Relaxed structures from a DFT study of the etch step (*Si)3Si(OH) + HF(g) → (*Si)3SiF + H2O(g) (HF replacing OH) on Si(111), with one OH on each top Si atom

They can include metastable forms and reference structures, such as a clean host or a free molecule. Learned potentials proposed many of the starting structures, and made any amorphous part.

A slab (H18O9Si54), relaxed in r2SCAN+rVV10 with the first 27 atoms held:
81
Lattice="11.531 0 0 -5.7655 9.9861 0 0 0 25" pbc="T T F"
H 1.922 1.11 6
H 5.765 1.11 6
H 9.609 1.11 6
H 0 4.439 6
H 3.843 4.439 6
H 7.687 4.439 6
H -1.922 7.767 6
H 1.922 7.767 6
H 5.765 7.767 6
Si 1.922 1.11 7.495
Si 5.765 1.11 7.495
Si 9.609 1.11 7.495
Si 0 4.438 7.495
Si 3.844 4.438 7.495
Si 7.687 4.438 7.495
Si -1.922 7.767 7.495
Si 1.922 7.767 7.495
Si 5.766 7.767 7.495
Si 0 0 8.28
Si 3.844 0 8.28
Si 7.687 0 8.28
Si -1.922 3.329 8.28
Si 1.922 3.329 8.28
Si 5.766 3.329 8.28
Si -3.844 6.657 8.28
Si 0 6.657 8.28
Si 3.844 6.657 8.28
Si 0 0.001 10.628
Si 3.844 0.001 10.628
Si 7.688 0 10.628
Si -1.921 3.33 10.628
Si 1.922 3.329 10.629
Si 5.765 3.329 10.628
Si -3.843 6.658 10.628
Si 0.001 6.658 10.628
Si 3.844 6.658 10.628
Si 0.001 2.22 11.414
Si 3.844 2.219 11.414
Si 7.688 2.219 11.411
Si -1.921 5.548 11.413
Si 1.923 5.548 11.413
Si 5.767 5.548 11.413
Si -3.843 8.876 11.411
Si 0.001 8.877 11.413
Si 3.844 8.877 11.414
Si 0.001 2.191 13.768
Si 3.845 2.191 13.769
Si 7.688 2.19 13.763
Si -1.921 5.519 13.767
Si 1.923 5.52 13.767
Si 5.766 5.52 13.767
Si -3.843 8.848 13.764
Si 0 8.848 13.767
Si 3.845 8.848 13.768
Si 1.923 1.073 14.542
Si 5.769 1.075 14.542
Si 9.61 1.075 14.542
Si 0.002 4.404 14.543
Si 3.845 4.404 14.544
Si 7.689 4.402 14.541
Si -1.922 7.732 14.542
Si 1.922 7.732 14.543
Si 5.768 7.732 14.543
O 1.924 0.949 16.209
O 5.773 0.96 16.209
O 9.607 0.963 16.209
O 0.002 4.289 16.21
O 3.844 4.289 16.211
O 7.688 4.281 16.208
O -1.926 7.617 16.209
O 1.922 7.614 16.21
O 5.771 7.618 16.21
H 1.933 1.788 16.683
H 5.797 1.803 16.677
H 9.604 1.805 16.676
H 0.007 5.131 16.678
H 3.849 5.131 16.679
H 7.696 5.12 16.68
H -1.932 8.46 16.677
H 1.919 8.456 16.679
H 5.783 8.46 16.677

A slab (FH19O9Si54), relaxed in r2SCAN+rVV10 with the first 27 atoms held:
83
Lattice="11.531 0 0 -5.7655 9.9861 0 0 0 25" pbc="T T F"
H 1.922 1.11 6
H 5.765 1.11 6
H 9.609 1.11 6
H 0 4.439 6
H 3.843 4.439 6
H 7.687 4.439 6
H -1.922 7.767 6
H 1.922 7.767 6
H 5.765 7.767 6
Si 1.922 1.11 7.495
Si 5.765 1.11 7.495
Si 9.609 1.11 7.495
Si 0 4.438 7.495
Si 3.844 4.438 7.495
Si 7.687 4.438 7.495
Si -1.922 7.767 7.495
Si 1.922 7.767 7.495
Si 5.766 7.767 7.495
Si 0 0 8.28
Si 3.844 0 8.28
Si 7.687 0 8.28
Si -1.922 3.329 8.28
Si 1.922 3.329 8.28
Si 5.766 3.329 8.28
Si -3.844 6.657 8.28
Si 0 6.657 8.28
Si 3.844 6.657 8.28
Si 3.849 0 10.616
Si 7.689 0.006 10.629
Si 11.517 0.012 10.629
Si -1.913 3.333 10.647
Si 1.919 3.318 10.635
Si 5.767 3.323 10.627
Si -3.83 6.65 10.618
Si 0.001 6.646 10.634
Si 3.836 6.663 10.62
Si 3.847 2.212 11.416
Si 7.691 2.224 11.427
Si 1.93 5.537 11.417
Si 5.765 5.554 11.367
Si -3.85 8.877 11.351
Si 0.003 8.87 11.39
Si 3.839 8.875 11.423
Si 0.003 2.219 11.467
Si -1.92 5.551 11.46
Si 5.785 5.565 13.702
Si -3.862 8.861 13.674
Si 0.005 8.858 13.73
Si 0.013 2.22 13.848
Si 3.858 2.187 13.772
Si 7.697 2.226 13.786
Si 1.93 5.535 13.773
Si -1.923 5.565 13.839
Si 3.833 8.88 13.781
Si 1.943 1.042 14.543
Si 5.795 1.077 14.539
Si 3.89 4.431 14.468
Si -1.947 7.822 14.534
Si 1.918 7.756 14.549
Si 5.768 7.763 14.518
Si 9.609 1.107 14.585
Si 7.66 4.446 14.559
Si 0.007 4.459 14.604
O 2.034 0.733 16.182
O 5.893 1.062 16.206
O 9.65 1.082 16.247
O 7.458 4.407 16.217
O 3.967 4.453 16.182
O 5.859 7.646 16.177
O 1.931 7.808 16.213
O -1.994 7.986 16.199
O -0.019 4.62 16.253
H 4.862 4.42 16.547
H -2.641 8.638 16.5
H 5.441 0.329 16.637
H 8.802 0.948 16.685
H 2.07 1.524 16.746
H 0.645 4.113 16.746
H 7.769 5.183 16.696
H 1.307 7.219 16.651
H 5.665 8.453 16.665
H 2.957 3.751 16.897
F 2.179 3.258 17.29

A slab (FH19O9Si54), relaxed in r2SCAN+rVV10 with the first 27 atoms held:
83
Lattice="11.531 0 0 -5.7655 9.9861 0 0 0 25" pbc="T T F"
H 1.922 1.11 6
H 5.765 1.11 6
H 9.609 1.11 6
H 0 4.439 6
H 3.843 4.439 6
H 7.687 4.439 6
H -1.922 7.767 6
H 1.922 7.767 6
H 5.765 7.767 6
Si 1.922 1.11 7.495
Si 5.765 1.11 7.495
Si 9.609 1.11 7.495
Si 0 4.438 7.495
Si 3.844 4.438 7.495
Si 7.687 4.438 7.495
Si -1.922 7.767 7.495
Si 1.922 7.767 7.495
Si 5.766 7.767 7.495
Si 0 0 8.28
Si 3.844 0 8.28
Si 7.687 0 8.28
Si -1.922 3.329 8.28
Si 1.922 3.329 8.28
Si 5.766 3.329 8.28
Si -3.844 6.657 8.28
Si 0 6.657 8.28
Si 3.844 6.657 8.28
Si 0.002 0.006 10.62
Si 3.841 0.005 10.634
Si -1.911 3.334 10.63
Si 1.931 3.334 10.64
Si 5.761 3.323 10.628
Si -3.837 6.651 10.622
Si -0.004 6.652 10.637
Si 3.835 6.655 10.628
Si 1.914 9.983 10.615
Si 0.012 2.22 11.42
Si 7.695 2.216 11.379
Si -1.925 5.547 11.444
Si 5.767 5.548 11.389
Si 1.918 5.551 11.449
Si -3.85 8.869 11.396
Si -0.003 8.874 11.408
Si 3.843 8.882 11.378
Si 3.845 2.219 11.453
Si 7.707 2.199 13.715
Si 5.794 5.538 13.733
Si -3.855 8.846 13.741
Si 3.846 8.883 13.716
Si 0.033 2.201 13.776
Si 3.848 2.203 13.83
Si -1.926 5.536 13.814
Si 1.914 5.56 13.823
Si -0.017 8.871 13.758
Si 5.803 1.101 14.543
Si 9.629 1.102 14.521
Si 7.686 4.389 14.55
Si 3.874 4.455 14.518
Si 5.739 7.749 14.514
Si 1.927 7.813 14.539
Si 1.931 1.042 14.58
Si -0.007 4.404 14.575
Si -1.937 7.765 14.558
O 1.93 0.778 16.216
O 9.612 1.004 16.189
O 5.842 1.154 16.212
O -0.062 4.216 16.228
O 7.675 4.308 16.212
O 3.997 4.473 16.217
O 5.609 7.64 16.181
O -1.953 7.754 16.22
O 1.912 7.968 16.204
H 6.438 0.518 16.624
H 9.956 1.778 16.648
H 7.14 3.596 16.581
H 4.417 5.254 16.599
H 2.777 8.097 16.606
H -2.211 8.584 16.636
H 5.914 8.41 16.674
H 2.175 1.529 16.792
H -0.251 4.999 16.754
H 3.242 3.519 17.152
F 2.749 2.877 17.68

A slab (FH19O9Si54), relaxed in r2SCAN+rVV10 with the first 27 atoms held:
83
Lattice="11.531 0 0 -5.7655 9.9861 0 0 0 25" pbc="T T F"
H 1.922 1.11 6
H 5.765 1.11 6
H 9.609 1.11 6
H 0 4.439 6
H 3.843 4.439 6
H 7.687 4.439 6
H -1.922 7.767 6
H 1.922 7.767 6
H 5.765 7.767 6
Si 1.922 1.11 7.495
Si 5.765 1.11 7.495
Si 9.609 1.11 7.495
Si 0 4.438 7.495
Si 3.844 4.438 7.495
Si 7.687 4.438 7.495
Si -1.922 7.767 7.495
Si 1.922 7.767 7.495
Si 5.766 7.767 7.495
Si 0 0 8.28
Si 3.844 0 8.28
Si 7.687 0 8.28
Si -1.922 3.329 8.28
Si 1.922 3.329 8.28
Si 5.766 3.329 8.28
Si -3.844 6.657 8.28
Si 0 6.657 8.28
Si 3.844 6.657 8.28
Si 0 0.005 10.631
Si 3.836 0.007 10.634
Si 7.685 0.007 10.629
Si 1.923 3.326 10.637
Si 5.768 3.316 10.631
Si 9.61 3.318 10.636
Si -3.834 6.662 10.617
Si 0 6.656 10.62
Si 3.841 6.662 10.621
Si 0.005 2.218 11.441
Si 3.845 2.224 11.447
Si 7.688 2.217 11.447
Si -1.918 5.542 11.399
Si 5.773 5.547 11.362
Si 1.922 5.55 11.408
Si -3.85 8.874 11.419
Si -0.004 8.875 11.39
Si 3.842 8.88 11.405
Si -1.91 5.521 13.745
Si 5.805 5.532 13.694
Si -0.015 8.854 13.73
Si 0.017 2.194 13.806
Si 3.85 2.207 13.822
Si 7.685 2.19 13.818
Si 1.914 5.544 13.761
Si -3.851 8.852 13.775
Si 3.834 8.857 13.754
Si 7.703 4.423 14.542
Si 3.875 4.473 14.476
Si -1.924 7.729 14.528
Si 5.745 7.721 14.516
Si 1.903 7.76 14.534
Si 1.936 1.066 14.594
Si 5.762 1.051 14.579
Si 9.623 1.071 14.564
Si 0.005 4.417 14.555
O 5.746 0.814 16.223
O 1.96 0.889 16.242
O 9.642 0.891 16.222
O -0.009 4.355 16.218
O 7.685 4.408 16.207
O 3.958 4.569 16.182
O 5.668 7.49 16.176
O -1.918 7.588 16.193
O 1.868 7.676 16.199
H 4.329 5.391 16.533
H 7.862 5.256 16.629
H 1.728 8.518 16.648
H 9.716 1.702 16.737
H 0.03 5.206 16.668
H 5.55 8.29 16.701
H -1.92 8.422 16.675
H 2.485 1.524 16.752
H 5.258 1.459 16.759
H 3.941 3.394 16.993
F 3.906 2.503 17.433

A slab (FH17O8Si54), relaxed in r2SCAN+rVV10 with the first 27 atoms held:
80
Lattice="11.531 0 0 -5.7655 9.9861 0 0 0 25" pbc="T T F"
H 1.922 1.11 6
H 5.765 1.11 6
H 9.609 1.11 6
H 0 4.439 6
H 3.843 4.439 6
H 7.687 4.439 6
H -1.922 7.767 6
H 1.922 7.767 6
H 5.765 7.767 6
Si 1.922 1.11 7.495
Si 5.765 1.11 7.495
Si 9.609 1.11 7.495
Si 0 4.438 7.495
Si 3.844 4.438 7.495
Si 7.687 4.438 7.495
Si -1.922 7.767 7.495
Si 1.922 7.767 7.495
Si 5.766 7.767 7.495
Si 0 0 8.28
Si 3.844 0 8.28
Si 7.687 0 8.28
Si -1.922 3.329 8.28
Si 1.922 3.329 8.28
Si 5.766 3.329 8.28
Si -3.844 6.657 8.28
Si 0 6.657 8.28
Si 3.844 6.657 8.28
Si 0.001 0.002 10.625
Si 3.848 0.001 10.628
Si 7.687 0.003 10.626
Si 1.928 3.326 10.632
Si 5.76 3.332 10.635
Si 9.607 3.328 10.626
Si 0.003 6.652 10.622
Si 3.846 6.66 10.632
Si 7.684 6.654 10.628
Si 0.001 2.22 11.407
Si 3.846 2.214 11.438
Si 7.683 2.222 11.413
Si -1.92 5.548 11.404
Si 1.924 5.546 11.411
Si 5.764 5.55 11.434
Si -3.841 8.875 11.4
Si 0.004 8.868 11.4
Si 3.844 8.882 11.412
Si -3.833 8.85 13.746
Si -0.001 8.863 13.746
Si -0.002 2.2 13.757
Si 3.838 2.194 13.807
Si 7.676 2.208 13.765
Si -1.921 5.527 13.753
Si 1.91 5.549 13.766
Si 5.772 5.543 13.8
Si 3.847 8.875 13.764
Si 1.904 1.065 14.544
Si 9.6 1.105 14.542
Si -0.003 4.41 14.535
Si 3.831 4.433 14.52
Si -1.911 7.737 14.531
Si 1.92 7.774 14.539
Si 5.771 7.77 14.549
Si 5.767 1.08 14.558
Si 7.699 4.416 14.556
F 3.783 4.456 16.142
O 1.849 0.881 16.204
O 5.705 1.029 16.22
O 9.576 1.042 16.21
O -0.014 4.271 16.199
O 7.76 4.304 16.215
O -1.905 7.614 16.196
O 5.772 7.738 16.217
O 1.84 7.84 16.205
H 9.627 1.901 16.647
H 6.006 8.575 16.635
H 6.503 0.709 16.654
H 1.815 1.694 16.721
H -0.081 5.099 16.686
H 7.711 5.137 16.696
H 2.663 7.655 16.669
H -1.808 8.446 16.673

A slab (FH17O8Si54), relaxed in r2SCAN+rVV10 with the first 27 atoms held:
80
Lattice="11.531 0 0 -5.7655 9.9861 0 0 0 25" pbc="T T F"
H 1.922 1.11 6
H 5.765 1.11 6
H 9.609 1.11 6
H 0 4.439 6
H 3.843 4.439 6
H 7.687 4.439 6
H -1.922 7.767 6
H 1.922 7.767 6
H 5.765 7.767 6
Si 1.922 1.11 7.495
Si 5.765 1.11 7.495
Si 9.609 1.11 7.495
Si 0 4.438 7.495
Si 3.844 4.438 7.495
Si 7.687 4.438 7.495
Si -1.922 7.767 7.495
Si 1.922 7.767 7.495
Si 5.766 7.767 7.495
Si 0 0 8.28
Si 3.844 0 8.28
Si 7.687 0 8.28
Si -1.922 3.329 8.28
Si 1.922 3.329 8.28
Si 5.766 3.329 8.28
Si -3.844 6.657 8.28
Si 0 6.657 8.28
Si 3.844 6.657 8.28
Si 3.846 0.001 10.621
Si 1.924 3.332 10.625
Si 5.769 3.333 10.632
Si 9.601 3.329 10.629
Si -3.839 6.657 10.633
Si -0.002 6.651 10.63
Si 3.848 6.659 10.632
Si 1.92 9.983 10.629
Si 5.763 9.984 10.624
Si -0.002 2.221 11.39
Si 3.846 2.219 11.402
Si 7.684 2.213 11.423
Si -1.92 5.543 11.431
Si 1.926 5.55 11.418
Si 5.77 5.552 11.429
Si -3.84 8.882 11.401
Si -0.003 8.871 11.405
Si 3.844 8.877 11.418
Si -0.005 2.199 13.732
Si -3.837 8.876 13.748
Si 3.846 2.203 13.751
Si 7.691 2.211 13.782
Si -1.906 5.544 13.794
Si 1.922 5.541 13.776
Si 5.786 5.554 13.793
Si 0.003 8.869 13.754
Si 3.843 8.857 13.774
Si 1.914 1.104 14.527
Si 5.768 1.098 14.541
Si 9.617 1.085 14.539
Si 0.015 4.395 14.542
Si 3.856 4.424 14.506
Si -1.917 7.777 14.546
Si 7.708 4.431 14.563
Si 1.913 7.754 14.553
Si 5.782 7.778 14.557
F 3.863 4.369 16.129
O 1.895 1.048 16.197
O 9.661 0.965 16.204
O 5.828 1.117 16.209
O 0.071 4.201 16.201
O 7.801 4.465 16.228
O 1.871 7.648 16.212
O 5.852 7.746 16.22
O -1.851 7.864 16.21
H 1.634 1.871 16.624
H 5.062 0.732 16.65
H 9.654 1.802 16.681
H 7.015 4.176 16.701
H 0.176 5.008 16.716
H -2.644 7.564 16.668
H 1.838 8.484 16.689
H 5.682 8.591 16.652

A slab (FH17O8Si54), relaxed in r2SCAN+rVV10 with the first 27 atoms held:
80
Lattice="11.531 0 0 -5.7655 9.9861 0 0 0 25" pbc="T T F"
H 1.922 1.11 6
H 5.765 1.11 6
H 9.609 1.11 6
H 0 4.439 6
H 3.844 4.439 6
H 7.687 4.439 6
H -1.922 7.768 6
H 1.922 7.768 6
H 5.765 7.768 6
Si 1.922 1.11 7.495
Si 5.766 1.11 7.495
Si 9.609 1.11 7.495
Si 0 4.438 7.495
Si 3.844 4.438 7.495
Si 7.687 4.438 7.495
Si -1.922 7.767 7.495
Si 1.922 7.767 7.495
Si 5.766 7.767 7.495
Si 0 0 8.28
Si 3.844 0 8.28
Si 7.687 0 8.28
Si -1.922 3.329 8.28
Si 1.922 3.329 8.28
Si 5.766 3.329 8.28
Si -3.844 6.658 8.28
Si 0 6.658 8.28
Si 3.844 6.658 8.28
Si 3.845 0.002 10.622
Si -1.922 3.334 10.627
Si 1.925 3.331 10.629
Si 5.763 3.331 10.63
Si -3.842 6.655 10.63
Si -0.001 6.655 10.63
Si 3.844 6.662 10.633
Si 1.926 9.984 10.627
Si 5.762 9.985 10.627
Si 0 2.22 11.4
Si 3.844 2.216 11.416
Si 7.688 2.22 11.4
Si -1.921 5.548 11.43
Si 1.924 5.55 11.419
Si 5.765 5.55 11.421
Si -3.841 8.877 11.398
Si 0 8.877 11.4
Si 3.845 8.878 11.432
Si -0.003 2.194 13.747
Si 7.689 2.194 13.747
Si -3.837 8.852 13.743
Si -0.002 8.852 13.745
Si 3.843 2.186 13.774
Si -1.921 5.523 13.794
Si 1.916 5.536 13.778
Si 5.773 5.537 13.78
Si 3.846 8.854 13.795
Si 1.908 1.072 14.531
Si 5.777 1.072 14.532
Si 9.609 1.091 14.543
Si 0.008 4.396 14.547
Si 3.845 4.413 14.51
Si 7.682 4.395 14.547
Si -1.919 7.746 14.543
Si 1.909 7.75 14.557
Si 5.786 7.751 14.557
F 3.845 4.363 16.132
O 1.865 0.932 16.196
O 5.813 0.935 16.198
O 9.605 1.027 16.21
O 0.044 4.235 16.21
O 7.651 4.232 16.21
O -1.919 7.666 16.208
O 1.84 7.652 16.215
O 5.861 7.662 16.216
H 1.694 1.749 16.677
H 5.962 1.756 16.679
H 9.589 1.882 16.654
H 0.151 5.055 16.705
H 7.554 5.052 16.707
H -1.892 8.513 16.666
H 1.808 8.494 16.683
H 5.963 8.505 16.673

A slab (FH17O8Si54), relaxed in r2SCAN+rVV10 with the first 27 atoms held:
80
Lattice="11.531 0 0 -5.7655 9.9861 0 0 0 25" pbc="T T F"
H 1.922 1.11 6
H 5.765 1.11 6
H 9.609 1.11 6
H 0 4.439 6
H 3.843 4.439 6
H 7.687 4.439 6
H -1.922 7.767 6
H 1.922 7.767 6
H 5.765 7.767 6
Si 1.922 1.11 7.495
Si 5.765 1.11 7.495
Si 9.609 1.11 7.495
Si 0 4.438 7.495
Si 3.844 4.438 7.495
Si 7.687 4.438 7.495
Si -1.922 7.767 7.495
Si 1.922 7.767 7.495
Si 5.766 7.767 7.495
Si 0 0 8.28
Si 3.844 0 8.28
Si 7.687 0 8.28
Si -1.922 3.329 8.28
Si 1.922 3.329 8.28
Si 5.766 3.329 8.28
Si -3.844 6.657 8.28
Si 0 6.657 8.28
Si 3.844 6.657 8.28
Si 3.844 0.003 10.621
Si -1.921 3.334 10.627
Si 1.926 3.33 10.629
Si 5.762 3.33 10.629
Si -3.841 6.654 10.63
Si -0.002 6.654 10.63
Si 3.844 6.664 10.633
Si 1.927 9.984 10.628
Si 5.761 9.984 10.628
Si 0.001 2.22 11.4
Si 3.845 2.215 11.42
Si 7.688 2.22 11.4
Si -1.921 5.547 11.433
Si 1.924 5.549 11.418
Si 5.764 5.549 11.418
Si -3.841 8.877 11.395
Si 0 8.877 11.395
Si 3.845 8.878 11.44
Si -0.001 2.194 13.746
Si 7.69 2.195 13.747
Si -3.838 8.851 13.738
Si -0.004 8.851 13.738
Si 3.845 2.185 13.78
Si -1.921 5.523 13.797
Si 1.916 5.536 13.775
Si 5.772 5.536 13.776
Si 3.845 8.855 13.807
Si 1.909 1.068 14.532
Si 5.782 1.068 14.532
Si 9.611 1.096 14.547
Si 0.01 4.396 14.547
Si 3.845 4.414 14.51
Si 7.68 4.396 14.548
Si -1.92 7.748 14.541
Si 1.902 7.749 14.558
Si 5.788 7.749 14.558
F 3.844 4.373 16.132
O 1.863 0.916 16.196
O 5.825 0.917 16.197
O 9.611 1.054 16.214
O 0.047 4.234 16.21
O 7.642 4.236 16.21
O 1.814 7.649 16.216
O -1.92 7.68 16.206
O 5.879 7.653 16.216
H 9.622 1.915 16.647
H 1.691 1.729 16.683
H 6.007 1.728 16.683
H 0.168 5.053 16.704
H 7.527 5.056 16.704
H -1.909 8.532 16.657
H 1.702 8.487 16.679
H 6.011 8.49 16.675
